Relaxed structures: amorphous In59Al32Zn9 oxide

A learned potential made each cell by melting and quenching, and DFT then relaxed it at 0 K.

A cell of the glass, with its volume free (Al13In25O61Zn4), relaxed in r2SCAN+rVV10:
103
Lattice="10.9146 0 0 0 10.9146 0 0 0 10.9146" pbc="T T T"
In 10.359 10.619 0
Zn 5.5 8.256 0.089
O 5.698 1.832 0.161
O 8.255 10.783 0.29
O 5.375 4.801 0.373
In 1.704 7.412 0.39
In 8.91 7.39 0.386
In 7.853 1.872 0.549
O 1.055 1.116 0.696
O 3.628 8.455 0.931
Al 3.787 5.178 1.127
O 0.786 9.262 1.063
O 6.908 7.375 1.175
In 2.511 10.452 1.212
O 0.44 3.583 1.314
O 3.196 3.531 1.531
O 8.975 5.184 1.608
In 6.864 5.197 1.724
Zn 5.079 2.372 1.86
O 9.467 1.549 1.957
O 2.461 6.263 2.095
O 9.347 8.477 2.07
Al 0.25 1.829 2.223
O 7.076 2.918 2.21
O 3.72 0.684 2.463
O 4.87 5.7 2.704
In 4.02 7.66 2.841
In 1.351 4.68 2.914
O 5.535 9.135 2.888
In 7.474 8.503 3
Al 10.272 9.627 3.025
O 0.521 0.107 3.104
Al 9.124 4.923 3.416
In 8.051 1.525 3.597
O 1.056 2.669 3.595
O 4.943 2.922 3.69
O 7.609 5.817 3.656
O 8.685 10.36 3.733
In 3.011 2.273 3.853
O 10.691 5.62 3.858
Al 4.823 4.598 4.103
In 4.617 10.569 4.103
O 9.086 3.284 4.224
O 3.366 8.826 4.426
O 3.07 4.545 4.496
O 10.779 8.796 4.503
O 6.361 0.616 4.689
O 7.53 8.017 5.009
O 2.931 0.746 5.249
In 0.989 10.69 5.159
O 5.823 5.168 5.431
Al 7.345 6.282 5.476
In 10.684 6.826 5.59
O 1.963 6.663 5.661
In 8.871 9.523 5.767
Al 8.96 3.609 5.949
O 8.856 5.368 5.898
Al 2.752 8.188 5.931
O 10.101 0.357 6.117
Al 2.551 5.069 6.101
O 4.791 2.769 6.584
O 7.544 2.824 6.565
O 1.615 9.323 6.575
In 6.196 1.134 6.684
O 1.797 3.623 6.739
Al 5.358 4.373 6.955
O 9.784 8.081 6.968
O 7.297 10.04 7.123
O 10.134 2.951 7.165
O 6.852 6.766 7.207
In 3.053 1.944 7.296
O 3.843 5.276 7.285
O 3.903 8.173 7.283
O 0.297 5.749 7.529
O 4.324 0.135 7.624
Al 10.557 1.206 7.59
In 5.885 8.578 7.694
O 1.358 0.893 7.845
Al 0.468 4.052 7.803
In 2.444 9.934 8.348
Zn 7.822 2.948 8.481
O 6.25 4.409 8.494
O 6.784 1.28 8.72
In 10.545 7.354 8.726
Al 6.878 6.057 8.833
In 3.471 6.638 8.808
O 9.797 0.625 9.038
In 7.996 10.387 9.146
O 1.787 8 9.183
O 3.575 2.532 9.371
O 5.473 7.027 9.401
O 0.588 3.658 9.475
In 4.946 0.541 9.649
O 8.418 6.17 9.629
O 6.029 9.582 9.634
O 9.513 8.877 9.835
Zn 5.192 3.474 9.936
O 8.503 3.31 10.171
O 3.115 10.631 10.16
O 2.907 5.69 10.549
O 10.815 6.493 10.739
In 2.006 2.873 10.758
In 10.054 4.491 10.819

A cell of the glass, with its volume free (Al13In23O58Zn4), relaxed in r2SCAN+rVV10:
98
Lattice="10.84 0 0 0 10.84 0 0 0 10.84" pbc="T T T"
In 8.833 2.247 0.1
Zn 5.823 7.595 0.125
In 2.751 7.88 0.118
O 6.934 9.08 0.104
O 10.091 6.049 0.246
O 7.698 0.604 0.472
In 0.84 4.682 0.568
O 2.641 5.722 0.834
O 6.882 6.173 0.876
O 10.638 2.857 0.989
O 0.114 0.031 1.051
O 3.019 10.039 1.116
Al 4.483 0.22 1.218
Zn 5.875 3.327 1.447
O 1.174 8.274 1.491
O 7.838 3.292 1.663
O 4.305 7.565 1.692
In 7.638 9.967 1.901
Al 0.264 1.535 2.004
O 4.419 1.835 1.987
Al 1.463 9.994 2.001
In 10.404 7.13 2.102
O 5.54 10.164 2.349
O 1.829 1.045 2.618
O 0.2 5.113 2.622
In 3.671 5.688 2.6
Zn 7.212 6.784 2.614
O 8.67 8.225 2.573
O 5.351 4.603 2.837
Al 4.738 8.719 2.91
In 9.302 3.84 3.052
Al 3.155 2.131 3.186
O 2.473 3.739 3.317
O 10.244 1.849 3.492
O 0.639 9.773 3.663
O 8.461 10.741 3.701
O 8.108 5.515 3.785
O 5.941 7.774 3.789
O 2.301 6.303 4.002
O 3.426 9.199 3.972
Al 1.3 4.812 4.188
O 10.523 7.369 4.377
In 6.483 4.198 4.484
O 8.084 2.919 4.604
In 9.306 9.098 4.585
Al 8.841 1.345 4.703
In 1.684 8.134 4.712
In 1.079 0.63 4.835
O 3.024 1.465 4.896
O 10.458 4.445 4.977
O 5.226 2.814 5.382
In 9.209 6.1 5.449
Al 6.158 7.516 5.492
In 3.947 10.191 5.687
O 7.876 7.892 5.796
O 6.243 5.793 5.886
O 10.309 1.327 5.996
O 1.84 4.396 5.959
O 7.849 0.709 6.095
O 1.909 10.03 6.184
In 3.496 3.291 6.327
Zn 10.776 3.152 6.364
O 4.847 8.251 6.404
O 1.775 7.355 6.707
O 9.929 9.385 6.677
In 6.255 1.682 6.833
O 4.826 0.236 7.234
O 9.814 6.379 7.427
Al 6.081 5.35 7.576
In 0.918 5.55 7.629
In 9.082 0.28 7.691
O 6.45 3.661 7.668
O 4.304 5.253 7.776
In 0.955 9.003 7.762
In 3.635 7.337 7.897
In 8.501 8.044 7.896
O 3.108 2.276 8.06
O 0.424 3.515 8.164
O 7.661 9.792 8.528
O 7.162 6.411 8.555
In 3.562 0.252 8.92
O 6.865 1.39 8.922
O 2.808 9.079 8.927
Al 1.618 2.506 9.002
O 2.012 6.263 9.189
Al 6.604 3.085 9.305
O 9.831 1.134 9.414
O 10.599 9.273 9.375
O 1.567 0.781 9.478
O 8.192 3.734 9.686
In 3.689 4.911 9.906
O 4.417 7.016 9.856
Al 6.82 10.616 9.936
Al 0.115 10.81 10.113
O 2.154 3.495 10.325
In 8.218 5.667 10.304
O 5.037 0.15 10.373
O 5.379 3.701 10.397

A cell of the glass, with its volume free (Al13In25O60Zn3), relaxed in r2SCAN+rVV10:
101
Lattice="10.6822 0 0 0 10.6822 0 0 0 10.6822" pbc="T T T"
O 6.208 7.214 0.057
O 9.73 0.837 0.227
O 9.326 7.701 0.476
Al 1.202 4.463 0.629
O 10.568 3.375 0.653
In 3.118 10.638 0.693
In 6.684 5.072 0.8
In 1.988 7.313 0.857
O 7.17 9.943 1.118
In 9.303 9.732 1.179
In 5.417 8.702 1.577
O 7.502 3.24 1.697
In 0.441 1.596 1.776
In 3.647 3.618 2.045
O 4.998 5.207 2.03
In 6.428 1.263 2.068
Al 9.381 6.964 2.107
O 3.325 8.238 2.144
O 1.914 4.884 2.213
O 2.473 1.855 2.324
O 7.981 5.915 2.281
O 4.598 10.662 2.304
O 0.457 6.942 2.403
O 0.262 10.247 2.424
O 9.755 2.356 3.125
Zn 8.712 4.026 3.145
O 9.104 8.429 3.082
O 5.079 2.529 3.278
O 5.79 7.981 3.412
O 7.41 0.246 3.744
Al 1.069 5.685 3.67
In 6.143 5.869 3.722
In 3.475 0.944 3.923
O 10.05 5.229 4.143
In 0.35 8.906 4.082
In 3.583 8.22 4.206
In 7.494 8.87 4.212
O 7.081 4.157 4.361
In 9.1 1.236 4.647
O 1.709 7.258 4.638
O 2.237 10.05 4.695
Al 5.956 2.902 4.921
O 2.027 4.713 4.881
O 4.502 6.388 5.147
O 7.326 6.882 5.207
O 4.913 1.3 5.476
O 10.131 10.273 5.543
O 2.386 2.149 5.693
Al 3.547 5.032 5.725
O 4.687 9.143 5.743
O 7.403 2.002 5.779
O 4.65 3.685 5.925
In 8.94 5.751 5.88
O 10.056 7.664 5.868
O 10.253 2.245 6.132
O 7.449 9.257 6.29
In 6.404 0.28 6.394
In 1.18 0.571 6.407
In 1.041 3.649 6.553
In 5.931 7.514 6.606
Al 3.86 2.077 6.743
In 1.215 6.94 6.758
O 7.714 4.495 7.122
Zn 8.597 2.803 7.186
Al 3.8 9.526 7.241
O 10.57 5.268 7.283
O 2.706 5.4 7.265
In 9.307 9.029 7.33
O 3.221 0.463 7.464
O 2.367 8.583 7.591
O 5.914 1.15 8.195
O 8.091 6.836 8.238
O 5.19 8.833 8.157
O 3.894 2.93 8.339
O 5.5 6.269 8.264
O 0.327 10.491 8.273
O 1.25 2.468 8.39
Al 7.051 5.273 8.541
O 0.072 7.84 8.503
O 9.237 2.135 8.808
Al 1.243 9.083 8.902
In 3.811 5.026 9.022
O 8.225 9.582 9.06
In 9.894 6.035 9.219
Al 0.058 1.302 9.32
Al 5.383 2.351 9.446
Al 2.627 2.305 9.564
O 5.81 4.134 9.618
Al 4.908 7.717 9.556
In 6.489 10.448 9.729
O 8.234 4.876 9.948
Zn 7.847 7.879 9.912
O 3.501 6.8 10.057
O 4.084 1.615 10.439
O 0.847 5.897 10.426
O 4.693 9.394 10.439
O 1.546 1.167 10.459
O 1.768 9.152 10.546
O 6.653 1.673 10.594
O 2.716 3.85 10.577
In 8.598 2.734 10.67

A cell of the glass, with its volume free (Al13In23O58Zn4), relaxed in r2SCAN+rVV10:
98
Lattice="10.834 0 0 0 10.834 0 0 0 10.834" pbc="T T T"
In 9.902 9 0.072
In 2.236 6.284 0.239
Al 4.452 4.095 0.305
O 9.33 4.267 0.473
Al 9.398 6.007 0.587
In 7.761 3.016 0.658
O 1.478 4.459 0.727
Al 7.057 7.918 0.881
O 5.471 0.09 1.029
O 3.633 2.73 1.119
O 4.191 5.63 1.063
O 8.057 9.363 1.091
O 10.827 6.857 1.152
O 2.607 10.484 1.314
O 7.997 6.579 1.499
O 0.228 2.126 1.643
In 4.244 9.258 1.781
O 2.489 7.513 1.92
O 5.812 7.898 2.122
O 10.802 9.371 2.058
In 7.373 0.054 2.348
Al 0.822 7.81 2.341
In 1.031 0.438 2.37
O 7.022 2.121 2.379
In 4.611 1.589 2.533
In 1.562 3.545 2.558
In 4.048 6.448 2.997
O 8.017 4.68 3.522
In 7.309 6.615 3.492
O 5.622 10.788 3.54
O 2.434 1.834 3.619
O 0.175 4.598 3.813
O 3.821 8.668 3.803
O 8.782 0.11 3.894
O 2.839 4.848 3.86
O 5.032 2.829 4.127
O 0.684 7.657 4.101
In 9.969 9.286 4.13
O 1.146 10.415 4.307
O 5.538 6.051 4.381
In 6.987 3.108 4.489
Al 9.444 4.424 4.513
O 8.609 7.743 4.583
Al 4.872 9.785 4.713
O 8.99 2.832 5.112
In 1.3 5.826 5.063
Al 1.988 1.006 5.197
In 2.207 8.891 5.317
In 3.673 3.606 5.404
O 3.606 10.779 5.451
O 2.853 7.02 5.827
O 5.72 8.79 5.832
In 9.246 0.881 5.881
O 0.421 1.44 5.945
O 9.323 5.53 5.925
In 4.947 6.857 6.222
O 9.832 9.385 6.228
Al 9.181 7.402 6.281
O 2.733 2.116 6.519
O 6.83 3.496 6.57
O 4.425 4.83 6.847
O 1.415 4.751 6.865
Zn 6.944 9.42 7.197
O 2.036 9.829 7.224
O 7.75 0.279 7.262
O 10.72 7.25 7.267
In 8.622 4.067 7.438
O 7.829 7.634 7.441
In 0.718 2.762 7.548
In 3.73 0.381 7.557
O 9.457 2.094 7.885
In 0.226 9.263 8.002
Al 0.488 5.799 8.057
Zn 3.226 5.562 8.216
O 4.603 7.046 8.243
O 5.134 1.79 8.267
In 5.648 3.804 8.324
O 10.309 4.517 8.619
O 5.414 9.843 8.556
Al 8.639 0.776 8.73
O 7.298 5.148 8.744
Al 7.671 6.832 8.998
O 1.74 6.383 9.123
O 9.537 10.162 9.184
Al 4.98 8.312 9.328
O 1.046 2.213 9.48
O 3.73 4.096 9.512
O 3.263 0.437 9.625
In 5.677 0.713 9.909
O 9.121 7.095 10.009
O 0.999 9.155 10.05
Zn 2.798 2.312 10.133
O 6.503 7.727 10.06
O 7.741 1.307 10.162
Al 2.507 9.921 10.453
O 5.992 3.468 10.618
O 3.767 8.635 10.553
Zn 0.099 3.34 10.689

A cell of the glass, with its volume free (Al13In25O60Zn3), relaxed in r2SCAN+rVV10:
101
Lattice="10.7029 0 0 0 10.7029 0 0 0 10.7029" pbc="T T T"
Al 4.505 8.69 0.002
O 4.346 2.242 0.076
O 9.553 2.663 0.055
Al 9.282 4.395 0.064
In 2.657 5.992 0.055
O 7.625 4.775 0.213
In 6.913 6.676 0.22
O 8.698 7.915 0.269
Al 7.622 9.566 0.334
Al 3.216 0.874 0.614
O 6.11 8.509 0.659
In 0.836 2.713 0.763
O 6.756 0.392 0.967
In 5.898 3.818 0.989
O 0.861 7.047 1.072
O 3.555 7.721 1.204
O 0.375 9.749 1.239
O 10.358 4.542 1.557
In 8.622 1.053 1.661
In 2.005 8.839 2.036
O 3.298 10.483 1.981
O 2.868 5.166 2.119
O 6.122 5.893 2.107
In 9.814 8.306 2.093
O 2.351 2.306 2.155
O 7.516 2.837 2.194
O 8.312 9.699 2.323
O 10.399 1.82 2.506
Zn 0.891 5.759 2.52
O 4.907 3.28 2.78
Al 3.219 3.622 2.939
In 4.309 6.661 2.875
In 9.276 3.633 3.094
O 9.204 6.738 3.351
Zn 4.398 10.161 3.42
O 0.892 8.813 3.808
In 7.16 6.29 3.932
In 1.226 1.571 3.971
In 6.346 2.379 3.991
O 3.498 8.374 4.027
O 6.237 8.175 4.053
O 8.135 1.23 4.298
In 7.543 9.818 4.296
O 1.214 5.939 4.366
O 5.644 0.287 4.538
O 7.897 4.353 4.464
O 2.507 3.579 4.573
O 2.678 0.255 4.711
O 4.916 5.84 4.701
O 10.579 3.238 4.76
In 10.437 7.316 5.059
Al 2.202 9.202 5.084
O 9.136 8.969 5.349
Al 0.929 4.545 5.431
O 5.18 2.81 5.718
In 4.954 7.844 5.742
O 0.349 0.805 5.889
In 9.266 1.885 5.888
In 3.84 4.568 6.082
Al 8.529 4.86 6.092
In 4.195 0.748 6.188
O 10.168 5.449 6.197
O 7.519 6.271 6.206
O 1.11 8.465 6.387
O 3.537 9.323 6.516
O 6.619 8.751 6.812
O 8.155 3.354 6.899
O 1.81 4.353 6.976
O 4.018 6.547 7.134
In 10.115 9.657 7.076
O 8.417 0.425 7.245
Al 7.585 7.416 7.541
O 5.725 0.764 7.613
In 1.298 1.683 7.628
In 6.253 2.895 7.553
O 3.262 1.849 7.748
Al 6.953 10.221 7.673
O 4.785 4.304 8.039
In 2.497 8.036 8.015
O 9.181 7.978 8.045
O 10.55 3.024 8.109
Al 0.786 4.618 8.521
O 0.041 0.317 8.555
Al 4.908 6.058 8.707
O 6.604 6.615 8.778
O 1.563 6.299 8.895
In 9.018 1.615 9.051
Zn 3.566 3.237 9.244
O 7.012 9.826 9.334
O 7.051 2.393 9.4
O 4.054 7.588 9.4
O 1.065 8.887 9.429
O 10.016 5.254 9.455
In 10.396 7.317 9.701
In 5.749 0.813 9.924
O 1.847 3.959 9.964
O 4.038 10.314 10.239
Al 0.373 10.35 10.253
O 4.691 5.268 10.41
O 1.608 0.983 10.543
O 9.212 10.678 10.543

A cell of the glass, with its volume free (Al13In23O58Zn4), relaxed in r2SCAN+rVV10:
98
Lattice="10.7293 0 0 0 10.7293 0 0 0 10.7293" pbc="T T T"
In 1.145 3.233 0.057
O 5.114 6.031 0.354
Al 9.722 6.948 0.402
O 7.24 9.679 0.353
O 0.67 6.545 0.663
O 9.705 8.655 1.05
O 10.055 4.115 1.098
O 4.563 9.187 1.058
Al 5.731 10.523 1.183
O 8.289 6.469 1.32
O 9.903 0.688 1.392
O 7.229 2.655 1.385
O 1.907 9.749 1.466
O 4.585 1.02 2.011
In 2.529 1.073 2.051
O 1.522 2.878 2.1
In 8.164 4.546 2.067
In 7.761 8.375 2.149
Al 3.26 8.797 2.181
O 3.079 7.104 2.39
In 4.903 6.058 2.453
Al 0.092 3.714 2.624
O 3.769 4.309 2.611
Zn 1.193 6.758 2.619
In 10.713 9.917 2.642
In 8.249 1.268 2.726
O 6.766 10.304 2.685
In 5.239 2.789 2.877
O 6.356 4.621 3.074
O 6.08 7.63 3.344
O 9.572 2.855 3.503
O 0.75 5.099 3.529
O 1.325 0.613 3.745
O 3.61 9.538 3.71
O 0.723 8.344 3.816
O 8.779 8.001 4.027
O 9.295 0.032 4.083
O 6.768 1.966 4.117
In 2.584 4.122 4.296
In 5.578 9.672 4.257
O 8.536 5.156 4.435
O 3.903 2.52 4.683
In 10.43 1.54 5.008
In 7.13 3.786 5.084
In 7.353 6.946 5.119
Al 10.187 8.161 5.064
In 2.467 10.424 5.213
Zn 10.276 4.866 5.28
O 0.926 3.303 5.429
O 4.439 0.165 5.837
O 5.983 5.524 5.795
O 6.648 8.988 5.896
O 3.01 5.286 6.028
O 0.018 6.739 6.025
Al 4.652 1.942 6.175
O 9.916 9.395 6.341
O 1.057 0.807 6.594
O 8.978 1.601 6.582
O 6.086 2.864 6.632
In 8.039 10.461 6.61
Al 4.559 5.889 6.703
O 4.107 7.588 6.713
O 1.826 9.08 6.687
In 2.015 7.034 6.751
O 8.348 6.812 7.023
O 9.77 4.453 7.224
In 1.553 2.787 7.314
In 4.857 9.414 7.396
Al 0.484 10.018 7.355
O 3.554 2.387 7.546
Al 9.939 6.152 7.726
O 6.273 0.265 7.801
Zn 6.158 4.013 8.122
In 9.088 2.78 8.316
O 4.792 5.36 8.375
O 0.938 6.303 8.415
In 7.62 7.63 8.712
O 8.361 9.598 8.657
O 3.575 10.372 8.752
O 0.371 2.698 8.98
O 5.878 8.587 9.089
O 0.365 10.019 9.108
In 4.056 1.538 9.415
O 7.568 3.744 9.352
O 9.318 6.709 9.43
Al 6.906 10.461 9.391
O 8.157 1.252 9.678
O 2.789 7.752 9.889
Al 4.359 4.848 10.036
Al 1.733 6.364 10
O 5.125 3.247 10.103
In 2.168 9.764 10.084
O 2.57 4.774 10.176
O 5.803 0.827 10.408
Al 6.87 2.429 10.395
Zn 4.687 7.789 10.381
In 9.429 10.356 10.411
O 2.362 1.389 10.652
